Relaxed structures from a DFT study of a free-standing 0.75 nm thick (110) film of CoSi2 (Fm-3m); 4 atomic layers, with 5 Cl atoms/nm² adsorbed in an ordered layer on the top face

They can include metastable forms, forms that only their symmetry keeps from distorting, and reference structures, such as a clean host or a free molecule. Many lattices were held, and may come from another functional.

A film (1 Cl, 4 Co and 8 Si atoms), relaxed in PBEsol:
13
Lattice="3.757 0 0 0 5.3132 0 0 0 20.6" pbc="T T F"
Co 1.887 2.665 7.432
Si 0.008 1.3 7.49
Si 0.01 4.03 7.486
Si 1.886 1.337 9.287
Si 1.887 3.983 9.294
Co 0.009 0.005 9.382
Co 1.875 2.653 11.187
Si 3.752 1.293 11.27
Si 3.752 4.017 11.263
Si 1.868 1.34 13.038
Si 1.868 3.962 13.039
Co 3.75 5.306 13.273
Cl 3.702 5.305 15.412

A film (1 Cl, 4 Co and 8 Si atoms), relaxed in PBEsol:
13
Lattice="3.757 0 0 0 5.3132 0 0 0 20.6" pbc="T T F"
Co 1.778 2.624 7.408
Si 3.657 1.306 7.483
Si 3.657 3.934 7.491
Si 1.778 1.299 9.275
Si 1.778 3.936 9.288
Co 3.657 5.276 9.327
Si 3.657 1.333 11.167
Co 1.779 2.61 11.187
Si 3.657 3.93 11.19
Si 1.779 4.062 12.92
Co 3.657 0.029 12.958
Si 1.779 1.274 13.04
Cl 1.781 2.928 14.847

A film (1 Cl, 4 Co and 8 Si atoms), relaxed in PBEsol:
13
Lattice="3.757 0 0 0 5.3132 0 0 0 20.6" pbc="T T F"
Si 0.046 1.179 7.535
Co 1.924 2.516 7.468
Si 0.044 3.859 7.538
Si 1.925 3.844 9.336
Si 1.927 1.219 9.354
Co 0.049 5.177 9.391
Si 0.058 1.212 11.209
Co 1.924 2.557 11.281
Si 0.034 3.922 11.292
Si 1.896 1.169 13.006
Si 1.915 3.961 13.04
Co 3.741 5.262 13.154
Cl 0.754 1.319 14.873

A film (1 Cl, 4 Co and 8 Si atoms), relaxed in r2SCAN:
13
Lattice="3.757 0 0 0 5.3132 0 0 0 20.6" pbc="T T F"
Co 1.917 2.591 7.297
Si 0.043 1.249 7.381
Si 0.036 3.927 7.382
Si 1.919 1.267 9.168
Si 1.921 3.887 9.19
Co 0.039 5.244 9.226
Si 0.038 3.9 11.049
Si 0.066 1.188 11.126
Co 1.931 2.551 11.117
Si 1.968 3.946 12.841
Si 1.937 1.145 12.865
Co 0.114 5.167 12.984
Cl 3.054 3.791 14.733

A film (1 Cl, 4 Co and 8 Si atoms), relaxed in PBEsol:
13
Lattice="3.757 0 0 0 5.3132 0 0 0 20.6" pbc="T T F"
Co 1.873 2.595 7.486
Si 3.752 1.285 7.569
Si 3.752 3.912 7.56
Si 1.873 1.282 9.366
Si 1.873 3.917 9.355
Co 3.752 5.255 9.403
Si 3.752 3.883 11.242
Si 3.752 1.282 11.271
Co 1.873 2.605 11.268
Si 1.873 1.149 12.997
Co 3.752 5.178 13.039
Si 1.873 3.935 13.125
Cl 1.873 2.246 14.932

A film (1 Cl, 4 Co and 8 Si atoms), relaxed in r2SCAN:
13
Lattice="3.757 0 0 0 5.3132 0 0 0 20.6" pbc="T T F"
Co 1.873 2.637 7.471
Si 3.752 1.328 7.575
Si 3.752 3.944 7.557
Si 1.873 1.314 9.356
Si 1.873 3.944 9.351
Co 3.752 5.286 9.382
Si 3.752 3.937 11.229
Si 3.752 1.3 11.269
Co 1.873 2.628 11.267
Si 1.873 1.2 13.006
Si 1.873 3.999 13.048
Co 3.752 5.208 13.054
Cl 1.873 1.801 15.047
